Relaxed crystal structures

Ti6CrRh5 (Cmmm), relaxed in r2SCAN:
{"group": "Cmmm", "cell": {"a": 4.295, "b": 12.898, "c": 6.279}, "sites": [["Ti", "4k", 0, 0, 0.2418], ["Ti", "8n", 0, 0.3369, 0.2464], ["Cr", "2b", 0.5, 0, 0], ["Rh", "2c", 0.5, 0, 0.5], ["Rh", "4i", 0, 0.168, 0], ["Rh", "4j", 0, 0.1672, 0.5]]}

Ti4Ga5Al (P4/m), relaxed in r2SCAN:
{"group": "P4/m", "cell": {"a": 6.247, "c": 3.955}, "sites": [["Ti", "4j", 0.1976, 0.3776, 0], ["Al", "1a", 0, 0, 0], ["Ga", "1d", 0.5, 0.5, 0.5], ["Ga", "4k", 0.102, 0.6874, 0.5]]}

Ti4CuGa3Ge2 (P2/m), relaxed in r2SCAN:
{"group": "P2/m", "cell": {"a": 6.311, "b": 3.875, "c": 6.182, "beta": 89.03}, "sites": [["Ti", "2m", 0.1974, 0, 0.3765], ["Ti", "2m", 0.6206, 0, 0.1913], ["Cu", "1a", 0, 0, 0], ["Ga", "1h", 0.5, 0.5, 0.5], ["Ga", "2n", 0.1019, 0.5, 0.6898], ["Ge", "2n", 0.2996, 0.5, 0.1]]}

TiNiIr2 (Cmmm), relaxed in r2SCAN:
{"group": "Cmmm", "cell": {"a": 5.397, "b": 15.916, "c": 3.744}, "sites": [["Ti", "2a", 0, 0, 0], ["Ti", "4i", 0, 0.3324, 0], ["Ni", "2b", 0.5, 0, 0], ["Ni", "4f", 0.25, 0.25, 0.5], ["Ir", "4i", 0, 0.1702, 0], ["Ir", "8q", 0.2463, 0.4158, 0.5]]}
